Relaxed structures from a DFT study of the Zr vacancy at the I2 stacking fault on (0001) in Zr (P63/mmc)

They can include metastable forms and reference structures, such as a clean host or a free molecule. Learned potentials proposed many of the starting structures, and made any amorphous part.

A guest at one site (Zr119), relaxed in r2SCAN:
119
Lattice="9.7341 -5.62 0 0 11.24 0 -1.6224 -0.9367 25.819" pbc="T T T"
Zr 6.48 -3.743 2.557
Zr 1.607 -0.929 2.564
Zr 4.865 -0.945 2.569
Zr 8.116 -0.933 2.567
Zr -0.001 1.856 2.564
Zr 3.252 1.877 2.555
Zr 6.481 1.875 2.569
Zr 1.614 4.686 2.569
Zr 4.864 4.675 2.569
Zr 8.123 4.69 2.564
Zr -0.002 7.483 2.557
Zr 3.25 7.495 2.567
Zr 4.868 -2.813 5.148
Zr 8.122 -2.817 5.129
Zr 3.232 -0.005 5.13
Zr 1.611 2.801 5.13
Zr 4.862 2.807 5.148
Zr 8.111 2.823 5.13
Zr -0.002 5.622 5.148
Zr 6.5 5.613 5.13
Zr 1.621 8.442 5.129
Zr -0.002 -0.001 5.209
Zr 6.489 -0.002 5.151
Zr 3.243 5.62 5.151
Zr 6.493 -3.755 7.704
Zr 8.097 -0.962 7.735
Zr 1.623 -0.944 7.705
Zr 4.845 -0.921 7.735
Zr -0.006 1.878 7.705
Zr 3.229 1.864 7.706
Zr 6.507 1.874 7.734
Zr 1.625 4.656 7.735
Zr 4.877 4.698 7.734
Zr 8.101 4.677 7.708
Zr -0.005 7.501 7.704
Zr 3.216 7.493 7.735
Zr 4.887 -2.83 10.293
Zr 8.098 -2.789 10.309
Zr 3.256 -0.012 10.313
Zr 6.48 -0.005 10.311
Zr 1.617 2.826 10.313
Zr 4.83 2.789 10.294
Zr 8.085 2.79 10.31
Zr -0.007 5.647 10.293
Zr 3.235 5.615 10.311
Zr 6.459 5.607 10.31
Zr 1.634 8.408 10.309
Zr 8.11 -4.676 12.89
Zr 3.28 -1.885 12.888
Zr 6.519 -1.882 12.891
Zr 1.642 0.948 12.899
Zr 4.854 0.927 12.89
Zr 8.119 0.967 12.889
Zr 3.23 3.74 12.89
Zr 6.467 3.733 12.89
Zr 0.008 3.783 12.888
Zr 4.897 6.548 12.889
Zr 1.63 6.587 12.891
Zr 0.006 9.362 12.89
Zr 1.62 -0.93 15.442
Zr 0.004 1.868 15.442
Zr 8.126 4.692 15.44
Zr 6.515 -3.755 15.467
Zr 4.876 -0.936 15.479
Zr 8.119 -0.928 15.479
Zr 3.234 1.867 15.47
Zr 6.492 1.874 15.479
Zr 1.627 4.691 15.479
Zr 4.869 4.685 15.479
Zr 0.006 7.52 15.467
Zr 3.256 7.495 15.479
Zr 8.119 -4.686 18.06
Zr 3.239 -1.869 18.058
Zr 6.49 -1.873 18.063
Zr 1.622 0.936 18.06
Zr 4.87 0.941 18.064
Zr 8.116 0.936 18.063
Zr 0.001 3.74 18.058
Zr 3.25 3.747 18.064
Zr 6.5 3.753 18.058
Zr 1.622 6.557 18.063
Zr 4.869 6.561 18.063
Zr 0.001 9.375 18.06
Zr 6.491 -3.746 20.638
Zr 1.624 -0.936 20.636
Zr 4.868 -0.937 20.637
Zr 8.114 -0.937 20.638
Zr 0.001 1.874 20.636
Zr 3.246 1.874 20.641
Zr 6.49 1.876 20.636
Zr 1.623 4.684 20.637
Zr 4.869 4.683 20.636
Zr 8.112 4.684 20.64
Zr 0.002 7.494 20.638
Zr 3.246 7.495 20.638
Zr 8.111 -4.681 23.221
Zr 3.244 -1.871 23.22
Zr 6.485 -1.875 23.221
Zr 1.62 0.935 23.217
Zr 4.869 0.934 23.221
Zr 8.111 0.939 23.218
Zr 0.001 3.745 23.22
Zr 3.244 3.75 23.221
Zr 6.486 3.745 23.223
Zr 1.619 6.554 23.221
Zr 4.868 6.555 23.218
Zr 0.001 9.365 23.221
Zr 6.489 -3.746 25.8
Zr -1.622 -0.936 25.796
Zr 1.625 -0.937 25.8
Zr 4.867 -0.937 25.808
Zr 8.112 -0.938 25.795
Zr 0.001 1.875 25.8
Zr 3.248 1.875 25.795
Zr 6.489 1.872 25.801
Zr 1.622 4.683 25.808
Zr 4.866 4.684 25.801
Zr 0.001 7.493 25.8
Zr 3.244 7.494 25.795

A guest at one site (Zr119), relaxed in r2SCAN:
119
Lattice="9.7341 -5.62 0 0 11.24 0 -1.6224 -0.9367 25.819" pbc="T T T"
Zr 3.245 0.021 0
Zr 1.64 2.8 0
Zr 4.85 2.8 0
Zr 6.489 -3.747 2.574
Zr 1.639 -0.928 2.563
Zr 4.848 -0.928 2.562
Zr 8.106 -0.935 2.577
Zr 0.016 1.884 2.563
Zr 6.473 1.883 2.563
Zr 1.62 4.662 2.562
Zr 4.867 4.664 2.563
Zr 8.116 4.686 2.576
Zr -0.001 7.493 2.574
Zr 3.243 7.487 2.577
Zr 3.243 1.872 2.672
Zr 4.877 -2.786 5.137
Zr 8.127 -2.835 5.139
Zr -0.003 -0.001 5.122
Zr 6.487 -0.002 5.123
Zr 8.093 2.785 5.139
Zr 0.026 5.617 5.137
Zr 3.242 5.619 5.123
Zr 6.459 5.616 5.139
Zr 1.609 8.455 5.139
Zr 3.242 -0.009 5.182
Zr 1.613 2.812 5.182
Zr 4.871 2.812 5.181
Zr 6.483 -3.749 7.724
Zr 8.142 -0.959 7.716
Zr 1.556 -0.922 7.722
Zr 4.924 -0.924 7.721
Zr -0.02 1.809 7.722
Zr 6.498 1.809 7.721
Zr 1.662 4.726 7.721
Zr 4.815 4.723 7.721
Zr 8.072 4.66 7.716
Zr -0.005 7.489 7.724
Zr 3.241 7.531 7.716
Zr 3.239 -0.018 10.234
Zr 1.604 2.814 10.234
Zr 4.873 2.814 10.234
Zr 4.867 -2.801 10.307
Zr 8.114 -2.825 10.305
Zr -0.02 -0.012 10.313
Zr 6.499 -0.013 10.313
Zr 8.097 2.795 10.305
Zr 0.007 5.615 10.307
Zr 3.239 5.635 10.313
Zr 6.47 5.615 10.305
Zr 1.611 8.439 10.305
Zr 1.641 0.948 12.83
Zr 4.854 0.947 12.83
Zr 3.247 3.73 12.83
Zr 8.111 -4.683 12.901
Zr 6.498 -1.873 12.903
Zr 3.248 -1.844 12.858
Zr 8.121 0.937 12.903
Zr 0.027 3.735 12.858
Zr 6.469 3.735 12.857
Zr 1.627 6.564 12.903
Zr 4.872 6.564 12.903
Zr 0 9.366 12.901
Zr 3.249 1.876 15.449
Zr 6.495 -3.743 15.491
Zr 1.627 -0.922 15.459
Zr 4.873 -0.922 15.46
Zr 8.129 -0.94 15.476
Zr 0.015 1.87 15.459
Zr 6.485 1.871 15.46
Zr 1.638 4.681 15.46
Zr 4.863 4.681 15.46
Zr 8.104 4.679 15.474
Zr 0.006 7.497 15.491
Zr 3.25 7.51 15.476
Zr 8.117 -4.682 18.066
Zr 3.246 -1.87 18.059
Zr 6.489 -1.869 18.067
Zr 1.626 0.939 18.059
Zr 4.867 0.939 18.056
Zr 8.11 0.938 18.068
Zr 0.003 3.746 18.059
Zr 3.247 3.745 18.056
Zr 6.49 3.747 18.059
Zr 1.626 6.555 18.067
Zr 4.867 6.554 18.068
Zr 0.004 9.371 18.066
Zr 6.492 -3.748 20.644
Zr 1.626 -0.935 20.641
Zr 4.866 -0.932 20.637
Zr 8.118 -0.936 20.642
Zr 0.003 1.875 20.641
Zr 3.248 1.875 20.641
Zr 6.489 1.871 20.64
Zr 1.625 4.68 20.637
Zr 4.865 4.684 20.64
Zr 8.115 4.685 20.638
Zr 0 7.496 20.644
Zr 3.249 7.499 20.642
Zr 8.114 -4.682 23.227
Zr 3.243 -1.872 23.226
Zr 6.488 -1.873 23.219
Zr 1.624 0.937 23.227
Zr 4.867 0.939 23.226
Zr 8.111 0.937 23.233
Zr 0 3.744 23.226
Zr 3.247 3.745 23.226
Zr 6.491 3.748 23.217
Zr 1.622 6.555 23.219
Zr 4.867 6.556 23.233
Zr 0.002 9.368 23.227
Zr 6.492 -3.739 25.808
Zr 4.875 -0.939 25.801
Zr 8.107 -0.941 25.808
Zr 6.488 1.882 25.808
Zr 1.624 4.691 25.801
Zr 4.874 4.678 25.808
Zr 8.104 4.679 25.801
Zr 0.008 7.491 25.808
Zr 3.238 7.491 25.808

A guest at one site (Zr119), relaxed in r2SCAN:
119
Lattice="9.7341 -5.62 0 0 11.24 0 -1.6224 -0.9367 25.819" pbc="T T T"
Zr 3.243 0.001 0.026
Zr 1.622 2.809 0.026
Zr 4.865 2.809 0.028
Zr 6.488 -3.747 2.554
Zr 1.586 -0.909 2.559
Zr 4.901 -0.908 2.558
Zr 8.123 -0.944 2.556
Zr 0.006 1.827 2.559
Zr 6.481 1.828 2.559
Zr 1.664 4.699 2.558
Zr 4.823 4.699 2.559
Zr 8.098 4.675 2.556
Zr -0.001 7.492 2.554
Zr 3.244 7.507 2.556
Zr 4.868 -2.788 5.117
Zr 8.126 -2.828 5.117
Zr 0 0 5.141
Zr 3.241 -0.003 5.077
Zr 6.482 -0.001 5.141
Zr 1.618 2.808 5.077
Zr 4.862 2.807 5.073
Zr 8.09 2.792 5.116
Zr 0.019 5.61 5.117
Zr 3.24 5.614 5.141
Zr 6.463 5.61 5.116
Zr 1.614 8.452 5.117
Zr 3.238 1.869 7.594
Zr 6.482 -3.751 7.696
Zr 1.632 -0.932 7.712
Zr 4.842 -0.933 7.713
Zr 8.095 -0.935 7.704
Zr 0.009 1.879 7.712
Zr 6.467 1.879 7.711
Zr 1.613 4.66 7.713
Zr 4.861 4.661 7.711
Zr 8.113 4.684 7.704
Zr -0.008 7.489 7.696
Zr 3.238 7.478 7.704
Zr 4.861 -2.817 10.29
Zr 8.102 -2.811 10.289
Zr -0.01 -0.006 10.305
Zr 3.237 0.01 10.279
Zr 6.487 -0.005 10.304
Zr 1.628 2.798 10.279
Zr 4.848 2.799 10.277
Zr 8.109 2.808 10.291
Zr -0.009 5.618 10.29
Zr 3.24 5.621 10.304
Zr 6.486 5.618 10.291
Zr 1.617 8.422 10.289
Zr 8.116 -4.679 12.891
Zr 3.249 -1.867 12.883
Zr 6.496 -1.872 12.891
Zr 1.631 0.942 12.891
Zr 4.871 0.942 12.887
Zr 8.12 0.94 12.893
Zr 0.008 3.747 12.883
Zr 3.252 3.748 12.887
Zr 6.493 3.749 12.883
Zr 1.627 6.561 12.891
Zr 4.874 6.562 12.893
Zr 0.006 9.368 12.891
Zr 6.497 -3.745 15.486
Zr 1.63 -0.934 15.483
Zr 4.871 -0.932 15.477
Zr 8.123 -0.933 15.482
Zr 0.006 1.878 15.483
Zr 3.253 1.878 15.484
Zr 6.495 1.875 15.48
Zr 1.628 4.684 15.477
Zr 4.871 4.688 15.48
Zr 8.119 4.687 15.478
Zr 0.005 7.499 15.486
Zr 3.253 7.501 15.482
Zr 8.116 -4.681 18.076
Zr 3.246 -1.871 18.074
Zr 6.491 -1.871 18.069
Zr 1.626 0.939 18.078
Zr 4.87 0.94 18.075
Zr 8.114 0.939 18.08
Zr 0.003 3.747 18.074
Zr 3.249 3.748 18.075
Zr 6.493 3.749 18.067
Zr 1.625 6.557 18.069
Zr 4.87 6.557 18.08
Zr 0.004 9.37 18.076
Zr 4.875 -0.938 20.645
Zr 1.625 4.691 20.645
Zr 8.107 4.68 20.646
Zr 6.493 -3.739 20.655
Zr 1.624 -0.918 20.664
Zr 8.109 -0.939 20.654
Zr 0.017 1.865 20.664
Zr 3.231 1.865 20.666
Zr 6.49 1.881 20.654
Zr 4.874 4.68 20.654
Zr 0.008 7.492 20.655
Zr 3.241 7.492 20.654
Zr 8.128 -4.673 23.227
Zr 3.228 -1.864 23.225
Zr 6.484 -1.87 23.239
Zr 4.853 0.947 23.226
Zr 8.112 0.937 23.24
Zr -0.001 3.728 23.225
Zr 3.247 3.729 23.226
Zr 6.495 3.75 23.238
Zr 1.622 6.551 23.239
Zr 4.868 6.557 23.24
Zr 0.017 9.375 23.227
Zr 1.623 0.937 23.334
Zr 6.51 -3.765 25.809
Zr 3.251 -3.719 25.807
Zr -1.619 -0.935 25.789
Zr 4.863 -0.934 25.789
Zr 6.47 1.855 25.808
Zr -1.595 4.676 25.807
Zr 1.622 4.678 25.789
Zr 4.841 4.676 25.808
Zr -0.006 7.521 25.809

A guest at one site (Zr119), relaxed in r2SCAN:
119
Lattice="9.7341 -5.62 0 0 11.24 0 -1.6224 -0.9367 25.819" pbc="T T T"
Zr 8.104 -0.963 2.546
Zr 1.623 -0.937 2.504
Zr 4.847 -0.919 2.546
Zr 0 1.874 2.504
Zr 6.514 1.88 2.545
Zr 1.628 4.657 2.546
Zr 4.885 4.702 2.545
Zr 8.11 4.682 2.503
Zr 3.218 7.5 2.546
Zr 6.494 -3.75 2.564
Zr 3.239 1.87 2.565
Zr 0 7.499 2.564
Zr -0.003 -0.002 5.009
Zr 4.87 -2.815 5.11
Zr 8.125 -2.819 5.125
Zr 3.228 -0.011 5.124
Zr 6.486 -0.001 5.113
Zr 1.604 2.801 5.124
Zr 4.859 2.805 5.111
Zr 8.108 2.824 5.124
Zr -0.003 5.625 5.11
Zr 3.242 5.618 5.113
Zr 6.5 5.609 5.124
Zr 1.621 8.446 5.125
Zr 6.474 -3.744 7.714
Zr 4.861 -0.951 7.705
Zr 1.599 -0.929 7.692
Zr 8.114 -0.935 7.705
Zr -0.005 1.85 7.692
Zr 3.25 1.876 7.713
Zr 6.474 1.875 7.706
Zr 1.607 4.685 7.705
Zr 4.861 4.669 7.706
Zr 8.125 4.691 7.689
Zr -0.006 7.479 7.714
Zr 3.247 7.494 7.705
Zr 4.863 -2.815 10.308
Zr 8.108 -2.814 10.297
Zr -0.009 -0.005 10.294
Zr 3.237 -0.006 10.295
Zr 6.482 -0.005 10.292
Zr 1.613 2.807 10.295
Zr 4.858 2.805 10.31
Zr 8.102 2.808 10.296
Zr -0.007 5.619 10.308
Zr 3.237 5.616 10.292
Zr 6.483 5.613 10.296
Zr 1.617 8.428 10.297
Zr 8.117 -4.68 12.894
Zr 3.25 -1.868 12.896
Zr 6.497 -1.869 12.895
Zr 1.627 0.939 12.887
Zr 4.874 0.936 12.895
Zr 8.115 0.944 12.891
Zr 0.007 3.749 12.896
Zr 3.247 3.753 12.895
Zr 6.497 3.751 12.9
Zr 1.63 6.561 12.895
Zr 4.875 6.556 12.891
Zr 0.006 9.369 12.894
Zr 6.496 -3.745 15.487
Zr 1.626 -0.934 15.486
Zr 4.873 -0.933 15.495
Zr 8.117 -0.931 15.481
Zr 0.004 1.875 15.486
Zr 3.249 1.876 15.48
Zr 6.493 1.876 15.489
Zr 1.628 4.687 15.495
Zr 4.871 4.685 15.489
Zr 8.117 4.686 15.49
Zr 0.005 7.498 15.487
Zr 3.252 7.495 15.481
Zr 8.115 -4.702 18.094
Zr 3.246 -1.88 18.082
Zr 6.499 -1.87 18.081
Zr 1.633 0.943 18.071
Zr 4.863 0.944 18.082
Zr 8.114 0.93 18.073
Zr 3.249 3.74 18.082
Zr -0.005 3.75 18.082
Zr 6.51 3.758 18.095
Zr 1.63 6.564 18.081
Zr 4.862 6.562 18.073
Zr -0.015 9.379 18.094
Zr 6.508 -3.753 20.646
Zr 1.61 -0.944 20.646
Zr -0.013 1.866 20.646
Zr 6.49 1.892 20.647
Zr 4.884 4.675 20.647
Zr 0.004 7.512 20.646
Zr 4.87 -0.935 20.659
Zr 8.114 -0.929 20.66
Zr 3.241 1.871 20.661
Zr 1.625 4.685 20.659
Zr 3.253 7.491 20.66
Zr 8.114 4.684 20.76
Zr 3.227 -1.853 23.232
Zr 6.483 -1.899 23.232
Zr 1.618 0.934 23.212
Zr 4.894 0.944 23.233
Zr 8.113 0.943 23.213
Zr 0.008 3.721 23.232
Zr 3.265 3.766 23.233
Zr 1.597 6.564 23.232
Zr 4.873 6.555 23.213
Zr 8.113 -4.683 23.273
Zr 6.492 3.748 23.276
Zr 0.001 9.368 23.273
Zr 6.455 -3.776 25.796
Zr 8.111 -0.952 25.796
Zr 1.614 -0.893 25.796
Zr 4.867 -0.938 25.797
Zr 0.034 1.844 25.796
Zr 3.257 1.88 25.796
Zr 6.531 1.858 25.796
Zr 1.621 4.684 25.797
Zr 4.875 4.727 25.796
Zr -0.043 7.478 25.796
Zr 3.232 7.5 25.796
